Relaxed structures from a DFT study of an adlayer of SiH on Ru(10-15)

They can include metastable forms and reference structures, such as a clean host or a free molecule. Learned potentials proposed many of the starting structures, and made any amorphous part.

A slab (H16Ru80Si16), relaxed in rev-vdW-DF2 with the first 40 atoms held:
112
Lattice="12.5651 0 0 -1.1695 10.7792 0 0 0 25" pbc="T T F"
Ru 6.883 0.747 6
Ru 6.591 3.442 6
Ru 6.299 6.136 6
Ru 6.006 8.831 6
Ru 0.308 0.034 6.134
Ru 0.016 2.728 6.134
Ru -0.276 5.423 6.134
Ru -0.569 8.118 6.134
Ru 4.544 1.856 6.803
Ru 4.252 4.551 6.803
Ru 3.96 7.246 6.803
Ru 3.667 9.941 6.803
Ru 10.535 1.143 6.937
Ru 10.242 3.838 6.937
Ru 9.95 6.533 6.937
Ru 9.657 9.227 6.937
Ru 2.498 0.271 7.607
Ru 2.205 2.966 7.607
Ru 1.913 5.661 7.607
Ru 1.621 8.355 7.607
Ru 8.196 2.252 7.741
Ru 7.903 4.947 7.741
Ru 7.611 7.642 7.741
Ru 7.318 10.337 7.741
Ru 0.159 1.381 8.411
Ru -0.134 4.075 8.411
Ru -0.426 6.77 8.411
Ru -0.718 9.465 8.411
Ru 6.149 0.667 8.544
Ru 5.857 3.362 8.544
Ru 5.564 6.057 8.544
Ru 5.272 8.752 8.544
Ru 10.385 2.49 9.214
Ru 10.092 5.185 9.214
Ru 9.8 7.88 9.214
Ru 9.508 10.574 9.214
Ru 3.81 1.777 9.348
Ru 3.518 4.471 9.348
Ru 3.225 7.166 9.348
Ru 2.933 9.861 9.348
Ru 8.306 0.901 9.967
Ru 8.014 3.596 9.968
Ru 7.721 6.29 9.967
Ru 7.429 8.985 9.968
Ru 1.744 0.189 10.163
Ru 1.451 2.884 10.163
Ru 1.159 5.579 10.163
Ru 0.867 8.274 10.163
Ru 6.005 2.015 10.802
Ru 5.713 4.709 10.802
Ru 5.421 7.404 10.802
Ru 5.128 10.099 10.802
Ru 11.984 1.3 10.937
Ru 11.692 3.995 10.937
Ru 11.4 6.69 10.937
Ru 11.107 9.385 10.937
Ru 3.91 0.424 11.546
Ru 3.618 3.119 11.545
Ru 3.326 5.814 11.546
Ru 3.034 8.509 11.545
Ru 9.573 2.402 11.673
Ru 9.281 5.097 11.674
Ru 8.989 7.792 11.674
Ru 8.696 10.486 11.673
Ru 7.619 0.826 12.614
Ru 1.651 1.542 12.585
Ru 7.328 3.521 12.616
Ru 1.359 4.236 12.585
Ru 7.035 6.216 12.615
Ru 1.067 6.931 12.585
Ru 6.743 8.911 12.616
Ru 0.774 9.626 12.585
Ru 11.682 2.63 13.232
Ru 11.39 5.325 13.232
Ru 11.098 8.02 13.232
Ru 10.805 10.714 13.232
Ru 5.197 1.927 13.346
Ru 4.904 4.622 13.346
Ru 4.612 7.317 13.346
Ru 4.32 10.012 13.346
Si 9.853 1.069 13.835
Si 9.56 3.764 13.836
Si 9.268 6.459 13.836
Si 8.976 9.154 13.836
Si 3.34 0.362 14.028
Si 3.047 3.056 14.028
Si 2.755 5.751 14.028
Si 2.463 8.446 14.028
Si 0.487 1.415 14.692
Si 0.195 4.11 14.692
Si -0.097 6.805 14.692
Si -0.39 9.5 14.692
Si 6.659 0.723 14.771
Si 6.367 3.418 14.772
Si 6.075 6.113 14.77
Si 5.782 8.808 14.771
H 9.553 1.036 15.309
H 9.263 3.731 15.31
H 8.969 6.426 15.31
H 8.678 9.121 15.31
H 3.082 0.336 15.513
H 2.791 3.027 15.513
H 2.498 5.723 15.513
H 2.206 8.419 15.513
H 0.918 1.462 16.124
H 0.627 4.156 16.124
H 0.335 6.852 16.124
H 0.042 9.547 16.124
H 7.181 0.78 16.176
H 6.885 3.475 16.178
H 6.596 6.17 16.176
H 6.301 8.864 16.178

A slab (H16Ru80Si16), relaxed in rev-vdW-DF2 with the first 40 atoms held:
112
Lattice="12.5651 0 0 -1.1695 10.7792 0 0 0 25" pbc="T T F"
Ru 6.883 0.747 6
Ru 6.591 3.442 6
Ru 6.299 6.136 6
Ru 6.006 8.831 6
Ru 0.308 0.034 6.134
Ru 0.016 2.728 6.134
Ru -0.276 5.423 6.134
Ru -0.569 8.118 6.134
Ru 4.544 1.856 6.803
Ru 4.252 4.551 6.803
Ru 3.96 7.246 6.803
Ru 3.667 9.941 6.803
Ru 10.535 1.143 6.937
Ru 10.242 3.838 6.937
Ru 9.95 6.533 6.937
Ru 9.657 9.227 6.937
Ru 2.498 0.271 7.607
Ru 2.205 2.966 7.607
Ru 1.913 5.661 7.607
Ru 1.621 8.355 7.607
Ru 8.196 2.252 7.741
Ru 7.903 4.947 7.741
Ru 7.611 7.642 7.741
Ru 7.318 10.337 7.741
Ru 0.159 1.381 8.411
Ru -0.134 4.075 8.411
Ru -0.426 6.77 8.411
Ru -0.718 9.465 8.411
Ru 6.149 0.667 8.544
Ru 5.857 3.362 8.544
Ru 5.564 6.057 8.544
Ru 5.272 8.752 8.544
Ru 10.385 2.49 9.214
Ru 10.092 5.185 9.214
Ru 9.8 7.88 9.214
Ru 9.508 10.574 9.214
Ru 3.81 1.777 9.348
Ru 3.518 4.471 9.348
Ru 3.225 7.166 9.348
Ru 2.933 9.861 9.348
Ru 8.299 0.9 10.003
Ru 8.006 3.595 10.003
Ru 7.714 6.29 10.003
Ru 7.422 8.985 10.003
Ru 1.743 0.189 10.164
Ru 1.45 2.884 10.164
Ru 1.158 5.579 10.164
Ru 0.866 8.274 10.164
Ru 6.003 2.014 10.793
Ru 5.711 4.709 10.793
Ru 5.419 7.404 10.793
Ru 5.126 10.099 10.793
Ru 11.986 1.3 10.936
Ru 11.694 3.995 10.936
Ru 11.402 6.69 10.936
Ru 11.109 9.385 10.936
Ru 3.912 0.424 11.527
Ru 3.62 3.119 11.527
Ru 3.328 5.814 11.527
Ru 3.035 8.509 11.527
Ru 9.595 2.404 11.68
Ru 9.303 5.099 11.68
Ru 9.01 7.794 11.68
Ru 8.718 10.489 11.68
Ru 1.68 1.545 12.581
Ru 1.388 4.24 12.581
Ru 1.096 6.934 12.581
Ru 0.803 9.629 12.581
Ru 7.655 0.83 12.767
Ru 7.362 3.525 12.767
Ru 7.07 6.219 12.767
Ru 6.778 8.914 12.768
Ru 11.735 2.635 13.225
Ru 11.443 5.33 13.226
Ru 11.15 8.025 13.225
Ru 10.858 10.72 13.225
Ru 5.163 1.924 13.279
Ru 4.871 4.619 13.279
Ru 4.579 7.314 13.279
Ru 4.286 10.008 13.279
Si 9.943 1.079 13.846
Si 9.651 3.773 13.846
Si 9.358 6.468 13.846
Si 9.066 9.163 13.846
Si 3.386 0.367 14.047
Si 3.094 3.062 14.047
Si 2.801 5.757 14.047
Si 2.509 8.451 14.047
Si 0.535 1.421 14.694
Si 6.987 2.12 14.666
Si 0.243 4.115 14.694
Si 6.695 4.815 14.666
Si -0.049 6.81 14.694
Si 6.403 7.51 14.666
Si -0.342 9.505 14.694
Si 6.11 10.205 14.666
H 9.682 1.05 15.328
H 9.39 3.744 15.328
H 9.097 6.439 15.328
H 8.805 9.134 15.328
H 3.092 0.335 15.527
H 2.8 3.03 15.527
H 2.507 5.725 15.527
H 2.215 8.419 15.527
H 0.936 1.464 16.135
H 7.507 2.176 16.074
H 0.643 4.159 16.135
H 7.215 4.871 16.074
H 0.351 6.854 16.135
H 6.922 7.566 16.074
H 0.059 9.548 16.135
H 6.63 10.261 16.074

A slab (H16Ru80Si16), relaxed in rev-vdW-DF2 with the first 40 atoms held:
112
Lattice="12.5651 0 0 -1.1695 10.7792 0 0 0 25" pbc="T T F"
Ru 6.883 0.747 6
Ru 6.591 3.442 6
Ru 6.299 6.136 6
Ru 6.006 8.831 6
Ru 0.308 0.034 6.134
Ru 0.016 2.728 6.134
Ru -0.276 5.423 6.134
Ru -0.569 8.118 6.134
Ru 4.544 1.856 6.803
Ru 4.252 4.551 6.803
Ru 3.96 7.246 6.803
Ru 3.667 9.941 6.803
Ru 10.535 1.143 6.937
Ru 10.242 3.838 6.937
Ru 9.95 6.533 6.937
Ru 9.657 9.227 6.937
Ru 2.498 0.271 7.607
Ru 2.205 2.966 7.607
Ru 1.913 5.661 7.607
Ru 1.621 8.355 7.607
Ru 8.196 2.252 7.741
Ru 7.903 4.947 7.741
Ru 7.611 7.642 7.741
Ru 7.318 10.337 7.741
Ru 0.159 1.381 8.411
Ru -0.134 4.075 8.411
Ru -0.426 6.77 8.411
Ru -0.718 9.465 8.411
Ru 6.149 0.667 8.544
Ru 5.857 3.362 8.544
Ru 5.564 6.057 8.544
Ru 5.272 8.752 8.544
Ru 10.385 2.49 9.214
Ru 10.092 5.185 9.214
Ru 9.8 7.88 9.214
Ru 9.508 10.574 9.214
Ru 3.81 1.777 9.348
Ru 3.518 4.471 9.348
Ru 3.225 7.166 9.348
Ru 2.933 9.861 9.348
Ru 8.293 0.899 9.984
Ru 8.011 3.594 9.961
Ru 7.719 6.291 9.965
Ru 7.425 8.987 9.961
Ru 1.744 0.189 10.163
Ru 1.449 2.885 10.162
Ru 1.157 5.58 10.163
Ru 0.866 8.271 10.163
Ru 6.021 1.999 10.83
Ru 5.712 4.711 10.8
Ru 5.419 7.402 10.8
Ru 5.14 10.117 10.83
Ru 11.986 1.3 10.943
Ru 11.4 6.689 10.938
Ru 11.688 3.988 10.95
Ru 11.101 9.391 10.951
Ru 3.917 0.423 11.536
Ru 3.615 3.122 11.546
Ru 3.324 5.813 11.543
Ru 3.029 8.508 11.547
Ru 9.578 2.419 11.655
Ru 9.275 5.098 11.67
Ru 8.984 7.789 11.67
Ru 8.704 10.47 11.655
Ru 1.664 1.544 12.578
Ru 7.322 3.528 12.597
Ru 1.359 4.238 12.588
Ru 7.036 6.216 12.616
Ru 1.066 6.93 12.584
Ru 6.74 8.903 12.598
Ru 0.77 9.624 12.586
Ru 7.641 0.828 12.869
Ru 11.38 5.325 13.238
Ru 11.088 8.017 13.239
Ru 11.697 2.642 13.265
Ru 4.904 4.628 13.344
Ru 4.612 7.312 13.342
Ru 10.822 10.707 13.265
Ru 5.166 1.943 13.366
Ru 4.294 9.989 13.366
Si 9.944 1.079 13.656
Si 9.551 3.755 13.828
Si 9.259 6.457 13.839
Si 8.966 9.16 13.829
Si 3.324 0.354 14.021
Si 3.042 3.07 14.033
Si 2.756 5.752 14.027
Si 2.452 8.436 14.032
H 8.361 0.906 14.463
Si 0.541 1.423 14.688
Si 6.389 3.422 14.747
Si 0.201 4.135 14.708
Si -0.1 6.804 14.694
Si 5.804 8.807 14.748
Si -0.381 9.477 14.709
Si 6.077 6.114 14.774
Si 6.335 0.688 14.94
H 9.24 3.7 15.299
H 8.963 6.425 15.314
H 8.649 9.146 15.3
H 3.065 0.33 15.507
H 2.776 3.041 15.517
H 2.503 5.729 15.512
H 2.197 8.402 15.518
H 0.935 1.464 16.13
H 6.926 3.432 16.148
H 0.638 4.181 16.138
H 0.339 6.85 16.125
H 6.331 8.914 16.149
H 0.054 9.528 16.14
H 6.596 6.17 16.181
H 6.763 0.734 16.376

A slab (H16Ru80Si16), relaxed in rev-vdW-DF2 with the first 40 atoms held:
112
Lattice="12.5651 0 0 -1.1695 10.7792 0 0 0 25" pbc="T T F"
Ru 6.883 0.747 6
Ru 6.591 3.442 6
Ru 6.299 6.136 6
Ru 6.006 8.831 6
Ru 0.308 0.034 6.134
Ru 0.016 2.728 6.134
Ru -0.276 5.423 6.134
Ru -0.569 8.118 6.134
Ru 4.544 1.856 6.803
Ru 4.252 4.551 6.803
Ru 3.96 7.246 6.803
Ru 3.667 9.941 6.803
Ru 10.535 1.143 6.937
Ru 10.242 3.838 6.937
Ru 9.95 6.533 6.937
Ru 9.657 9.227 6.937
Ru 2.498 0.271 7.607
Ru 2.205 2.966 7.607
Ru 1.913 5.661 7.607
Ru 1.621 8.355 7.607
Ru 8.196 2.252 7.741
Ru 7.903 4.947 7.741
Ru 7.611 7.642 7.741
Ru 7.318 10.337 7.741
Ru 0.159 1.381 8.411
Ru -0.134 4.075 8.411
Ru -0.426 6.77 8.411
Ru -0.718 9.465 8.411
Ru 6.149 0.667 8.544
Ru 5.857 3.362 8.544
Ru 5.564 6.057 8.544
Ru 5.272 8.752 8.544
Ru 10.385 2.49 9.214
Ru 10.092 5.185 9.214
Ru 9.8 7.88 9.214
Ru 9.508 10.574 9.214
Ru 3.81 1.777 9.348
Ru 3.518 4.471 9.348
Ru 3.225 7.166 9.348
Ru 2.933 9.861 9.348
Ru 8.298 0.9 9.953
Ru 7.995 3.598 9.976
Ru 7.702 6.288 9.974
Ru 7.411 8.98 9.976
Ru 1.737 0.189 10.16
Ru 1.448 2.882 10.162
Ru 1.155 5.578 10.161
Ru 0.861 8.275 10.161
Ru 6.01 2.034 10.822
Ru 5.137 10.081 10.822
Ru 5.741 4.709 10.859
Ru 5.448 7.409 10.86
Ru 11.975 1.299 10.964
Ru 11.687 4 10.956
Ru 11.387 6.689 10.969
Ru 11.104 9.378 10.955
Ru 3.895 0.424 11.543
Ru 3.613 3.116 11.534
Ru 3.321 5.815 11.539
Ru 3.029 8.508 11.533
Ru 9.282 5.095 11.638
Ru 8.989 7.793 11.638
Ru 9.571 2.386 11.652
Ru 8.691 10.501 11.652
Ru 7.606 0.825 12.578
Ru 1.644 1.541 12.587
Ru 1.364 4.237 12.576
Ru 1.069 6.932 12.58
Ru 0.782 9.628 12.579
Ru 7.338 3.505 12.835
Ru 7.034 6.216 12.789
Ru 6.749 8.928 12.834
Ru 11.686 2.62 13.276
Ru 11.411 5.325 13.313
Ru 11.118 8.024 13.313
Ru 10.806 10.725 13.276
Ru 5.16 1.905 13.355
Ru 4.851 4.609 13.379
Ru 4.558 7.318 13.38
Ru 4.277 10.027 13.356
Si 9.34 6.466 13.648
Si 9.637 3.777 13.655
Si 9.052 9.156 13.655
Si 9.829 1.066 13.819
Si 3.319 0.365 14.037
Si 3.019 3.044 14.025
Si 2.725 5.749 14.028
Si 2.438 8.45 14.023
H 8.077 3.619 14.433
H 7.801 6.298 14.398
H 7.495 8.976 14.431
Si 6.691 0.727 14.722
Si 0.501 1.416 14.728
Si 0.258 4.093 14.707
Si -0.027 6.814 14.723
Si -0.331 9.531 14.707
Si 6.076 3.364 14.918
Si 5.82 6.084 14.888
Si 5.487 8.799 14.917
H 9.497 1.03 15.287
H 3.061 0.334 15.522
H 2.766 3.012 15.511
H 2.457 5.716 15.512
H 2.172 8.431 15.508
H 7.232 0.787 16.121
H 0.664 4.138 16.145
H 0.075 9.572 16.145
H 0.948 1.466 16.156
H 0.377 6.858 16.161
H 6.546 3.437 16.341
H 6.335 6.14 16.296
H 5.963 8.827 16.34

A slab (H18Ru80Si18), relaxed in rev-vdW-DF2 with the first 40 atoms held:
116
Lattice="12.5651 0 0 -1.1695 10.7792 0 0 0 25" pbc="T T F"
Ru 6.883 0.747 6
Ru 6.591 3.442 6
Ru 6.299 6.136 6
Ru 6.006 8.831 6
Ru 0.308 0.034 6.134
Ru 0.016 2.728 6.134
Ru -0.276 5.423 6.134
Ru -0.569 8.118 6.134
Ru 4.544 1.856 6.803
Ru 4.252 4.551 6.803
Ru 3.96 7.246 6.803
Ru 3.667 9.941 6.803
Ru 10.535 1.143 6.937
Ru 10.242 3.838 6.937
Ru 9.95 6.533 6.937
Ru 9.657 9.227 6.937
Ru 2.498 0.271 7.607
Ru 2.205 2.966 7.607
Ru 1.913 5.661 7.607
Ru 1.621 8.355 7.607
Ru 8.196 2.252 7.741
Ru 7.903 4.947 7.741
Ru 7.611 7.642 7.741
Ru 7.318 10.337 7.741
Ru 0.159 1.381 8.411
Ru -0.134 4.075 8.411
Ru -0.426 6.77 8.411
Ru -0.718 9.465 8.411
Ru 6.149 0.667 8.544
Ru 5.857 3.362 8.544
Ru 5.564 6.057 8.544
Ru 5.272 8.752 8.544
Ru 10.385 2.49 9.214
Ru 10.092 5.185 9.214
Ru 9.8 7.88 9.214
Ru 9.508 10.574 9.214
Ru 3.81 1.777 9.348
Ru 3.518 4.471 9.348
Ru 3.225 7.166 9.348
Ru 2.933 9.861 9.348
Ru 8.296 0.899 9.999
Ru 8.009 3.596 9.985
Ru 7.711 6.289 9.999
Ru 7.424 8.986 9.985
Ru 1.759 0.191 10.154
Ru 1.47 2.886 10.166
Ru 1.174 5.581 10.154
Ru 0.885 8.276 10.165
Ru 6 2.013 10.827
Ru 5.707 4.711 10.827
Ru 5.415 7.402 10.827
Ru 5.123 10.1 10.827
Ru 11.982 1.3 10.919
Ru 11.69 3.994 10.92
Ru 11.398 6.69 10.919
Ru 11.105 9.384 10.92
Ru 3.935 0.427 11.538
Ru 3.664 3.124 11.542
Ru 3.35 5.817 11.538
Ru 3.079 8.514 11.542
Ru 9.587 2.405 11.674
Ru 9.295 5.096 11.676
Ru 9.002 7.795 11.674
Ru 8.711 10.486 11.676
Ru 1.363 4.252 12.549
Ru 0.779 9.642 12.549
Ru 1.658 1.527 12.551
Ru 1.073 6.917 12.551
Ru 7.339 3.522 12.693
Ru 6.754 8.912 12.693
Ru 7.619 0.827 12.763
Ru 7.035 6.216 12.763
Ru 11.745 2.636 13.202
Ru 11.454 5.333 13.201
Ru 11.161 8.025 13.202
Ru 10.869 10.723 13.201
Ru 5.088 1.904 13.441
Ru 4.793 4.623 13.441
Ru 4.503 7.293 13.441
Ru 4.209 10.012 13.441
Si 9.951 1.08 13.798
Si 9.678 3.776 13.792
Si 9.367 6.469 13.798
Si 9.093 9.166 13.792
Si 2.933 3.045 13.965
Si 2.348 8.434 13.965
Si 3.31 0.359 14.072
Si 2.725 5.748 14.072
Si 0.51 1.417 14.687
Si 7.138 2.182 14.668
Si 0.221 4.115 14.683
Si 6.857 4.787 14.668
Si -0.075 6.806 14.688
Si 6.553 7.572 14.668
Si -0.364 9.505 14.683
Si 6.272 10.177 14.668
H 9.691 1.051 15.277
H 9.388 3.745 15.267
H 9.107 6.44 15.278
H 8.803 9.134 15.266
Si 5.074 3.277 15.387
Si 4.49 8.667 15.387
H 2.955 0.32 15.541
H 2.61 3.01 15.452
H 2.371 5.71 15.541
H 2.025 8.4 15.452
H 7.861 2.046 15.977
H 7.535 5.076 15.977
H 7.277 7.435 15.977
H 6.951 10.466 15.976
H 0.877 1.456 16.137
H 0.584 4.154 16.134
H 0.293 6.846 16.137
H 0 9.544 16.133
H 4.524 3.217 16.779
H 3.939 8.607 16.779

A slab (H18Ru80Si18), relaxed in rev-vdW-DF2 with the first 40 atoms held:
116
Lattice="12.5651 0 0 -1.1695 10.7792 0 0 0 25" pbc="T T F"
Ru 6.883 0.747 6
Ru 6.591 3.442 6
Ru 6.299 6.136 6
Ru 6.006 8.831 6
Ru 0.308 0.034 6.134
Ru 0.016 2.728 6.134
Ru -0.276 5.423 6.134
Ru -0.569 8.118 6.134
Ru 4.544 1.856 6.803
Ru 4.252 4.551 6.803
Ru 3.96 7.246 6.803
Ru 3.667 9.941 6.803
Ru 10.535 1.143 6.937
Ru 10.242 3.838 6.937
Ru 9.95 6.533 6.937
Ru 9.657 9.227 6.937
Ru 2.498 0.271 7.607
Ru 2.205 2.966 7.607
Ru 1.913 5.661 7.607
Ru 1.621 8.355 7.607
Ru 8.196 2.252 7.741
Ru 7.903 4.947 7.741
Ru 7.611 7.642 7.741
Ru 7.318 10.337 7.741
Ru 0.159 1.381 8.411
Ru -0.134 4.075 8.411
Ru -0.426 6.77 8.411
Ru -0.718 9.465 8.411
Ru 6.149 0.667 8.544
Ru 5.857 3.362 8.544
Ru 5.564 6.057 8.544
Ru 5.272 8.752 8.544
Ru 10.385 2.49 9.214
Ru 10.092 5.185 9.214
Ru 9.8 7.88 9.214
Ru 9.508 10.574 9.214
Ru 3.81 1.777 9.348
Ru 3.518 4.471 9.348
Ru 3.225 7.166 9.348
Ru 2.933 9.861 9.348
Ru 8.302 0.901 9.986
Ru 8.004 3.594 9.999
Ru 7.717 6.291 9.985
Ru 7.419 8.984 9.999
Ru 1.763 0.191 10.166
Ru 1.467 2.886 10.154
Ru 1.178 5.581 10.166
Ru 0.882 8.276 10.154
Ru 6 2.016 10.828
Ru 5.708 4.708 10.828
Ru 5.415 7.405 10.828
Ru 5.123 10.097 10.828
Ru 11.982 1.299 10.92
Ru 11.69 3.995 10.92
Ru 11.398 6.689 10.92
Ru 11.105 9.385 10.92
Ru 3.957 0.43 11.542
Ru 3.642 3.122 11.538
Ru 3.372 5.819 11.542
Ru 3.057 8.512 11.538
Ru 9.588 2.401 11.676
Ru 9.295 5.1 11.675
Ru 9.003 7.79 11.677
Ru 8.71 10.49 11.674
Ru 1.656 1.557 12.549
Ru 1.071 6.947 12.549
Ru 1.366 4.222 12.552
Ru 0.782 9.612 12.552
Ru 7.632 0.827 12.694
Ru 7.046 6.217 12.694
Ru 7.327 3.522 12.762
Ru 6.742 8.911 12.762
Ru 11.747 2.639 13.201
Ru 11.454 5.33 13.201
Ru 11.162 8.028 13.201
Ru 10.869 10.72 13.201
Ru 5.086 1.929 13.441
Ru 4.796 4.599 13.44
Ru 4.501 7.317 13.44
Ru 4.21 9.987 13.44
Si 9.97 1.081 13.793
Si 9.66 3.774 13.798
Si 9.386 6.471 13.792
Si 9.075 9.164 13.798
Si 3.226 0.35 13.965
Si 2.642 5.74 13.966
Si 3.017 3.054 14.073
Si 2.433 8.442 14.073
Si 0.512 1.42 14.684
Si 7.147 2.093 14.668
Si 0.218 4.111 14.688
Si 6.845 4.878 14.67
Si -0.072 6.81 14.683
Si 6.563 7.481 14.67
Si -0.367 9.501 14.688
Si 6.26 10.265 14.668
H 9.683 1.051 15.268
H 9.403 3.746 15.277
H 9.098 6.441 15.267
H 8.819 9.134 15.277
Si 5.365 0.582 15.385
Si 4.785 5.972 15.387
H 2.904 0.316 15.453
H 2.663 3.015 15.542
H 2.316 5.705 15.452
H 2.078 8.404 15.542
H 7.826 2.379 15.976
H 7.573 4.74 15.976
H 7.246 7.771 15.975
H 6.983 10.132 15.977
H 0.879 1.459 16.134
H 0.586 4.151 16.137
H 0.294 6.849 16.133
H 0.001 9.541 16.137
H 4.821 0.523 16.779
H 4.232 5.912 16.778

A slab (H18Ru80Si18), relaxed in rev-vdW-DF2 with the first 40 atoms held:
116
Lattice="12.5651 0 0 -1.1695 10.7792 0 0 0 25" pbc="T T F"
Ru 6.883 0.747 6
Ru 6.591 3.442 6
Ru 6.299 6.136 6
Ru 6.006 8.831 6
Ru 0.308 0.034 6.134
Ru 0.016 2.728 6.134
Ru -0.276 5.423 6.134
Ru -0.569 8.118 6.134
Ru 4.544 1.856 6.803
Ru 4.252 4.551 6.803
Ru 3.96 7.246 6.803
Ru 3.667 9.941 6.803
Ru 10.535 1.143 6.937
Ru 10.242 3.838 6.937
Ru 9.95 6.533 6.937
Ru 9.657 9.227 6.937
Ru 2.498 0.271 7.607
Ru 2.205 2.966 7.607
Ru 1.913 5.661 7.607
Ru 1.621 8.355 7.607
Ru 8.196 2.252 7.741
Ru 7.903 4.947 7.741
Ru 7.611 7.642 7.741
Ru 7.318 10.337 7.741
Ru 0.159 1.381 8.411
Ru -0.134 4.075 8.411
Ru -0.426 6.77 8.411
Ru -0.718 9.465 8.411
Ru 6.149 0.667 8.544
Ru 5.857 3.362 8.544
Ru 5.564 6.057 8.544
Ru 5.272 8.752 8.544
Ru 10.385 2.49 9.214
Ru 10.092 5.185 9.214
Ru 9.8 7.88 9.214
Ru 9.508 10.574 9.214
Ru 3.81 1.777 9.348
Ru 3.518 4.471 9.348
Ru 3.225 7.166 9.348
Ru 2.933 9.861 9.348
Ru 8.303 0.899 9.991
Ru 8.01 3.598 9.99
Ru 7.718 6.291 9.993
Ru 7.426 8.984 9.993
Ru 1.767 0.193 10.164
Ru 1.474 2.886 10.165
Ru 1.168 5.582 10.162
Ru 0.879 8.272 10.16
Ru 5.705 4.7 10.829
Ru 5.415 7.403 10.795
Ru 5.118 10.107 10.828
Ru 11.982 1.297 10.928
Ru 5.997 2.014 10.862
Ru 11.688 3.997 10.926
Ru 11.395 6.691 10.926
Ru 11.103 9.383 10.926
Ru 3.984 0.433 11.54
Ru 3.692 3.126 11.54
Ru 3.346 5.805 11.537
Ru 3.052 8.521 11.537
Ru 9.589 2.404 11.666
Ru 9.305 5.099 11.665
Ru 9.011 7.793 11.668
Ru 8.718 10.488 11.665
Ru 1.34 4.268 12.548
Ru 0.764 9.591 12.549
Ru 1.612 1.538 12.551
Ru 1.073 6.932 12.558
Ru 7.674 0.823 12.726
Ru 7.381 3.536 12.727
Ru 7.07 6.241 12.736
Ru 6.781 8.893 12.735
Ru 11.723 2.633 13.218
Ru 11.431 5.332 13.221
Ru 11.137 8.024 13.222
Ru 10.845 10.717 13.219
Ru 4.565 7.311 13.288
Ru 4.805 4.655 13.476
Ru 4.228 9.957 13.476
Si 3.198 0.318 13.847
Si 9.95 1.075 13.823
Ru 5.077 1.914 13.75
Si 2.9 3.07 13.846
Si 9.659 3.782 13.827
Si 9.352 6.474 13.833
Si 9.061 9.152 13.831
Si 2.744 5.806 14.041
Si 2.465 8.391 14.042
Si 7.234 2.147 14.606
Si 6.845 4.863 14.602
Si 6.386 7.508 14.648
Si 6.266 10.191 14.601
Si 0.483 1.413 14.703
Si 0.216 4.117 14.688
Si -0.065 6.81 14.684
Si -0.366 9.497 14.69
H 9.698 1.04 15.31
H 9.403 3.759 15.313
H 9.085 6.439 15.315
H 8.794 9.131 15.314
Si 4.943 0.307 15.448
Si 4.602 3.455 15.448
H 3.157 0.183 15.5
H 2.831 3.194 15.499
H 2.396 5.735 15.512
H 2.109 8.384 15.514
H 7.729 2.2 16.021
H 7.328 4.87 16.024
H 6.931 7.567 16.05
H 6.741 10.287 16.023
H 0.94 1.465 16.132
H 0.62 4.142 16.13
H 0.32 6.85 16.13
H 0.036 9.558 16.132
H 4.958 0.29 16.944
H 4.613 3.475 16.944

A slab (H18Ru80Si18), relaxed in rev-vdW-DF2 with the first 40 atoms held:
116
Lattice="12.5651 0 0 -1.1695 10.7792 0 0 0 25" pbc="T T F"
Ru 6.883 0.747 6
Ru 6.591 3.442 6
Ru 6.299 6.136 6
Ru 6.006 8.831 6
Ru 0.308 0.034 6.134
Ru 0.016 2.728 6.134
Ru -0.276 5.423 6.134
Ru -0.569 8.118 6.134
Ru 4.544 1.856 6.803
Ru 4.252 4.551 6.803
Ru 3.96 7.246 6.803
Ru 3.667 9.941 6.803
Ru 10.535 1.143 6.937
Ru 10.242 3.838 6.937
Ru 9.95 6.533 6.937
Ru 9.657 9.227 6.937
Ru 2.498 0.271 7.607
Ru 2.205 2.966 7.607
Ru 1.913 5.661 7.607
Ru 1.621 8.355 7.607
Ru 8.196 2.252 7.741
Ru 7.903 4.947 7.741
Ru 7.611 7.642 7.741
Ru 7.318 10.337 7.741
Ru 0.159 1.381 8.411
Ru -0.134 4.075 8.411
Ru -0.426 6.77 8.411
Ru -0.718 9.465 8.411
Ru 6.149 0.667 8.544
Ru 5.857 3.362 8.544
Ru 5.564 6.057 8.544
Ru 5.272 8.752 8.544
Ru 10.385 2.49 9.214
Ru 10.092 5.185 9.214
Ru 9.8 7.88 9.214
Ru 9.508 10.574 9.214
Ru 3.81 1.777 9.348
Ru 3.518 4.471 9.348
Ru 3.225 7.166 9.348
Ru 2.933 9.861 9.348
Ru 8.304 0.901 9.998
Ru 8.007 3.593 9.999
Ru 7.718 6.285 9.98
Ru 7.426 8.989 9.981
Ru 1.764 0.193 10.164
Ru 1.472 2.885 10.161
Ru 1.178 5.58 10.163
Ru 0.88 8.277 10.16
Ru 5.998 2.022 10.828
Ru 5.7 4.703 10.846
Ru 5.402 7.402 10.817
Ru 5.12 10.098 10.81
Ru 11.982 1.295 10.923
Ru 11.69 3.997 10.924
Ru 11.401 6.686 10.922
Ru 11.106 9.387 10.922
Ru 3.686 3.131 11.531
Ru 3.07 8.518 11.538
Ru 3.95 0.426 11.555
Ru 3.369 5.818 11.555
Ru 9.59 2.405 11.672
Ru 9.298 5.101 11.669
Ru 9 7.789 11.681
Ru 8.719 10.482 11.666
Ru 1.339 4.253 12.547
Ru 0.77 9.639 12.548
Ru 1.644 1.514 12.556
Ru 7.008 6.251 12.585
Ru 1.069 6.931 12.55
Ru 6.734 8.866 12.586
Ru 7.654 0.804 12.726
Ru 7.378 3.556 12.752
Ru 11.738 2.633 13.195
Ru 11.426 5.328 13.226
Ru 11.149 8.025 13.204
Ru 10.841 10.713 13.225
Ru 4.59 7.319 13.392
Ru 4.273 10.005 13.434
Ru 5.117 1.897 13.456
Ru 4.857 4.64 13.645
Si 9.956 1.081 13.816
Si 2.922 3.054 13.843
Si 9.662 3.76 13.83
Si 9.337 6.489 13.797
Si 9.026 9.129 13.8
Si 2.379 8.46 13.942
Si 2.705 5.755 13.995
Si 3.341 0.336 14.05
Si 7.151 2.104 14.593
Si 6.416 10.093 14.586
Si 0.507 1.414 14.688
Si 0.207 4.106 14.689
Si 7.043 5.05 14.657
Si -0.072 6.811 14.68
Si -0.366 9.499 14.685
H 9.695 1.105 15.297
H 9.448 3.667 15.316
H 9.035 6.521 15.274
H 8.763 9.03 15.278
Si 4.706 3.088 15.398
Si 5.174 6.248 15.444
H 2.116 8.384 15.44
Si 4.604 8.685 15.352
H 2.973 0.31 15.517
H 2.894 2.962 15.48
H 2.368 5.771 15.472
H 6.995 10.373 15.944
H 7.628 2.154 16.015
H 7.693 4.681 15.96
H 0.906 1.48 16.13
H 0.635 4.135 16.125
H 0.333 6.86 16.12
H 0.038 9.534 16.126
H 4.038 8.745 16.741
H 4.457 6.023 16.752
H 4.709 3.102 16.894
